Relaxed structures: R3m Sb2TeSe2(0001) on C2/c SrAl4O7(100)

7 cells of Sb2TeSe2(0001) on 2 of SrAl4O7(100), with [41-50] along [01-1]; the film is strained by +1.7% and −4.4% in the plane and +1.9% along its normal. The learned potential PET-MAD placed the film on the substrate, for up to three pairs of terminations. DFT then relaxed up to 6 Å on each side of the interface, with the rest of the substrate held and the rest of the film rigid, and the same atoms of each slab alone.

The interface (48 Al, 84 O, 42 Sb, 42 Se, 12 Sr and 21 Te atoms), relaxed in r2SCAN+rVV10:
249
Lattice="5.5341 9.0115 0 -5.5341 9.0115 0 0 0 61.44" pbc="T T F"
O -2.176 8.813 6.889
O 3.358 8.813 6.889
Sr -1.154 6.594 7.179
Sr -1.154 15.606 7.179
O -0.379 2.238 7.857
O -2.256 4.504 7.85
O -0.379 11.249 7.857
O -2.256 13.515 7.85
O 0.365 4.993 8.011
Al -1.138 9.763 7.988
Al 4.396 9.763 7.988
O 0.365 14.004 8.011
Al -3.488 8.602 8.146
Al 2.046 8.602 8.146
Al -0.802 3.768 8.468
O -3.183 6.946 8.495
O 2.351 6.946 8.495
Al -0.802 12.779 8.468
Al 1.942 5.259 8.633
O 0.226 8.619 8.604
Al 1.942 14.27 8.633
O 0.226 17.631 8.604
O -2.583 9.826 9.063
O 2.951 9.826 9.063
O -0.95 3.908 10.304
O 1.818 4.798 10.345
O -0.95 12.92 10.304
O 1.818 13.81 10.345
Al 0.209 8.197 10.49
Al 0.209 17.208 10.49
Al -2.553 9.805 10.793
Al 2.981 9.805 10.793
O -0.315 6.613 10.963
O -0.315 15.625 10.963
Al 0.226 4.976 11.157
O -3.791 8.633 11.209
O 1.743 8.633 11.209
O -0.965 9.263 11.24
O 4.569 9.262 11.24
Al -2.491 12.907 11.24
Al 3.043 12.907 11.24
Al 0.226 13.987 11.157
O -2.985 11.293 11.507
O 2.549 11.293 11.507
Sr 0.548 1.714 12.73
O 0.548 4.277 12.73
O -2.219 4.734 12.73
Sr -2.219 7.298 12.73
Sr 3.315 7.298 12.73
Sr 0.548 10.725 12.73
O 0.548 13.289 12.73
O -2.219 13.746 12.73
O -0.667 8.661 14.216
O 4.867 8.661 14.216
O -3.434 9.362 14.216
O 2.1 9.362 14.216
O -1.319 2.335 14.295
Al -1.861 3.968 14.25
Al 0.906 5.043 14.25
O -4.086 6.676 14.295
O 1.448 6.676 14.295
O -1.319 11.347 14.295
Al -1.861 12.98 14.25
Al 0.906 14.055 14.25
Al -4.627 8.228 14.834
Al 0.907 8.228 14.834
Al -1.86 9.795 14.834
Al 3.674 9.795 14.834
O 2.083 4.002 15.108
O -0.684 5.009 15.108
O 2.083 13.014 15.108
O -0.684 14.021 15.108
O -4.72 8.508 16.601
O 0.814 8.508 16.601
O -1.953 9.515 16.601
O 3.581 9.515 16.601
Al 1.991 3.722 16.875
Al -0.776 5.29 16.875
Al 1.991 12.733 16.875
Al -0.776 14.301 16.875
O -1.318 6.841 17.414
O -4.085 11.182 17.414
O 1.449 11.182 17.414
O -1.318 15.853 17.414
O -1.97 4.156 17.493
O 0.797 4.856 17.493
Al -0.775 8.474 17.459
Al 4.759 8.474 17.459
Al -3.542 9.549 17.459
Al 1.992 9.549 17.459
O -1.97 13.167 17.493
O 0.797 13.867 17.493
Sr -0.418 2.792 18.979
Sr -3.185 6.22 18.979
Sr 2.349 6.22 18.979
O -3.185 8.783 18.979
O 2.349 8.783 18.979
O -0.418 9.24 18.979
O 5.116 9.24 18.979
Sr -0.418 11.803 18.979
O -2.42 11.23 20.192
O 3.136 11.23 20.226
O 1.104 4.267 20.456
O -1.61 4.891 20.495
Al -2.918 9.618 20.467
Al 2.627 9.615 20.472
O 1.1 13.265 20.466
O -1.608 13.89 20.504
Al -0.099 17.55 20.549
Al -0.098 8.56 20.56
O 0.448 15.914 20.728
O 0.448 6.922 20.767
Al -2.849 12.719 20.901
Al 2.687 12.727 20.909
Al -0.073 5.328 21.201
Al -0.073 14.334 21.215
O -1.691 8.727 21.372
O 3.844 8.699 21.366
O -4.462 9.612 21.407
O 1.08 9.635 21.413
O -2.828 12.663 22.633
O 2.708 12.735 22.64
O -0.093 4.87 23.072
Al 3.722 8.212 23.076
Al -1.812 8.296 23.093
O -0.106 13.885 23.093
O 3.278 6.533 23.184
Al -4.62 9.725 23.24
O -2.169 6.601 23.265
Al 0.958 9.771 23.256
Al -1.903 4.933 23.557
Al -1.927 13.901 23.55
Al 1.257 3.714 23.7
O -0.249 8.602 23.713
Al 1.279 12.793 23.729
O -0.226 17.483 23.681
O 0.479 2.238 23.88
O 2.394 8.99 23.854
O -3.148 9.051 23.875
O 0.573 11.288 23.94
Sr 1.19 6.892 24.433
Sr -4.2 6.968 24.644
O 2.303 4.641 24.809
O 2.351 13.712 24.83
Te 1.53 10.099 27.243
Te -2.42 11.416 27.245
Te -0.826 3.68 27.27
Te -1.648 7.503 27.275
Te 5.423 8.837 27.326
Te 0.644 13.917 27.382
Te 2.349 6.241 27.474
Sb 0.818 2.006 29.049
Sb -0.809 9.724 28.984
Sb -0.055 5.829 29.149
Sb -4.026 7.148 29.147
Sb 2.4 12.249 29.078
Sb 3.088 8.453 29.151
Sb -1.575 13.504 29.196
Se -3.154 9.301 30.95
Se 1.558 4.154 30.986
Se -2.369 5.441 30.957
Se 0.817 8.019 30.986
Se 3.989 10.634 30.996
Se 0.044 11.853 30.951
Se -0.756 15.747 30.957
Sb -0.679 3.779 32.824
Sb 2.484 6.354 32.824
Sb -1.469 7.641 32.824
Sb -5.422 8.929 32.824
Sb 1.693 10.216 32.824
Sb -2.26 11.503 32.824
Sb 0.903 14.078 32.824
Se 0.904 2.071 34.358
Se 0.113 5.933 34.358
Se -3.84 7.221 34.358
Se 3.276 8.508 34.358
Se -0.677 9.795 34.358
Se 2.485 12.37 34.358
Se -1.468 13.657 34.358
Te 1.606 4.148 37.42
Te -2.347 5.436 37.42
Te 0.815 8.01 37.42
Te -3.138 9.298 37.42
Te 3.978 10.585 37.42
Te 0.025 11.873 37.42
Te -0.766 15.735 37.42
Sb -0.735 3.743 39.215
Sb 2.428 6.318 39.215
Sb -1.525 7.605 39.215
Sb 1.637 10.18 39.215
Sb -2.316 11.467 39.215
Sb 0.846 14.042 39.215
Sb 0.056 17.904 39.215
Se 0.862 2.042 41.095
Se 0.071 5.905 41.095
Se -3.882 7.192 41.095
Se 3.234 8.479 41.095
Se -0.719 9.767 41.095
Se 2.443 12.341 41.095
Se -1.51 13.629 41.095
Sb 1.693 4.208 42.929
Sb -2.26 5.496 42.929
Sb 0.902 8.07 42.929
Sb -3.05 9.358 42.929
Sb 4.065 10.645 42.929
Sb 0.112 11.932 42.929
Sb -0.679 15.795 42.929
Se -0.677 3.788 44.463
Se 2.485 6.362 44.463
Se -1.468 7.65 44.463
Se -5.421 8.937 44.463
Se 1.694 10.224 44.463
Se -2.259 11.512 44.463
Se 0.904 14.086 44.463
Te 0.815 2.003 47.525
Te 0.025 5.865 47.525
Te -3.928 7.152 47.525
Te 3.187 8.44 47.525
Te -0.766 9.727 47.525
Te 2.396 12.302 47.525
Te -1.557 13.589 47.525
Sb 1.637 4.172 49.32
Sb -2.316 5.46 49.32
Sb 0.846 8.034 49.32
Sb -3.106 9.322 49.32
Sb 4.009 10.609 49.32
Sb 0.056 11.896 49.32
Sb -0.735 15.758 49.32
Se -0.672 3.791 51.192
Se 2.49 6.365 51.192
Se -1.463 7.653 51.192
Se -5.415 8.94 51.192
Se 1.7 10.227 51.192
Se -2.253 11.515 51.192
Se 0.909 14.089 51.192
Sb 0.983 2.121 53.037
Sb 0.192 5.983 53.037
Sb -3.761 7.27 53.037
Sb 3.355 8.558 53.037
Sb -0.598 9.845 53.037
Sb 2.564 12.42 53.037
Sb -1.389 13.707 53.037
Se 1.789 4.283 54.559
Se -2.164 5.57 54.559
Se 0.998 8.145 54.559
Se -2.955 9.432 54.559
Se 4.161 10.72 54.559
Se 0.208 12.007 54.559
Se -0.583 15.869 54.559

The strained slab of R3m Sb2TeSe2(0001) alone (42 Sb, 42 Se and 21 Te atoms), relaxed in r2SCAN+rVV10:
105
Lattice="5.5341 9.0115 0 -5.5341 9.0115 0 0 0 40.32" pbc="T T F"
Te -0.87 3.661 6.543
Te 2.293 6.237 6.543
Te -1.66 7.523 6.542
Te 1.502 10.098 6.542
Te -2.451 11.384 6.542
Te 0.712 13.959 6.543
Te -0.079 17.823 6.543
Sb 0.758 1.978 8.33
Sb -0.032 5.839 8.33
Sb -3.985 7.126 8.33
Sb 3.13 8.415 8.33
Sb -0.822 9.701 8.33
Sb 2.34 12.276 8.331
Sb -1.613 13.563 8.33
Se 1.593 4.154 10.189
Se -2.36 5.441 10.188
Se 0.802 8.015 10.189
Se -3.151 9.303 10.189
Se 3.965 10.59 10.189
Se 0.012 11.877 10.188
Se -0.779 15.74 10.188
Sb -0.688 3.775 12.043
Sb 2.475 6.349 12.043
Sb -1.478 7.637 12.043
Sb -5.431 8.924 12.043
Sb 1.684 10.211 12.043
Sb -2.269 11.499 12.043
Sb 0.893 14.074 12.043
Se 0.895 2.067 13.577
Se 0.104 5.929 13.577
Se -3.849 7.216 13.577
Se 3.267 8.503 13.577
Se -0.686 9.791 13.577
Se 2.476 12.365 13.577
Se -1.477 13.653 13.577
Te 1.597 4.144 16.639
Te -2.356 5.431 16.639
Te 0.806 8.006 16.639
Te -3.147 9.293 16.639
Te 3.968 10.581 16.639
Te 0.016 11.868 16.639
Te -0.775 15.73 16.639
Sb -0.744 3.739 18.434
Sb 2.419 6.313 18.434
Sb -1.534 7.601 18.434
Sb 1.628 10.175 18.434
Sb -2.325 11.463 18.434
Sb 0.837 14.037 18.434
Sb 0.047 17.899 18.434
Se 0.853 2.038 20.314
Se 0.062 5.9 20.314
Se -3.891 7.187 20.314
Se 3.225 8.475 20.314
Se -0.728 9.762 20.314
Se 2.434 12.337 20.314
Se -1.519 13.624 20.314
Sb 1.684 4.204 22.148
Sb -2.269 5.491 22.148
Sb 0.893 8.066 22.148
Sb -3.059 9.353 22.148
Sb 4.056 10.641 22.148
Sb 0.103 11.928 22.148
Sb -0.688 15.79 22.148
Se -0.686 3.783 23.682
Se 2.476 6.358 23.682
Se -1.477 7.645 23.682
Se -5.43 8.933 23.682
Se 1.685 10.22 23.682
Se -2.268 11.507 23.682
Se 0.895 14.082 23.682
Te 0.806 1.998 26.744
Te 0.016 5.86 26.744
Te -3.937 7.148 26.744
Te 3.178 8.435 26.744
Te -0.775 9.722 26.744
Te 2.387 12.297 26.744
Te -1.566 13.584 26.744
Sb 1.628 4.168 28.539
Sb -2.325 5.455 28.539
Sb 0.837 8.03 28.539
Sb -3.115 9.317 28.539
Sb 4 10.604 28.539
Sb 0.047 11.892 28.539
Sb -0.744 15.754 28.539
Se -0.681 3.786 30.411
Se 2.481 6.361 30.411
Se -1.472 7.648 30.411
Se -5.424 8.935 30.411
Se 1.691 10.223 30.411
Se -2.262 11.51 30.411
Se 0.9 14.085 30.411
Sb 0.974 2.116 32.257
Sb 0.183 5.979 32.257
Sb -3.77 7.266 32.257
Sb 3.346 8.553 32.257
Sb -0.607 9.841 32.257
Sb 2.555 12.415 32.257
Sb -1.398 13.703 32.257
Se 1.78 4.278 33.778
Se -2.173 5.566 33.778
Se 0.989 8.141 33.778
Se -2.964 9.428 33.778
Se 4.152 10.715 33.778
Se 0.199 12.003 33.778
Se -0.592 15.865 33.778
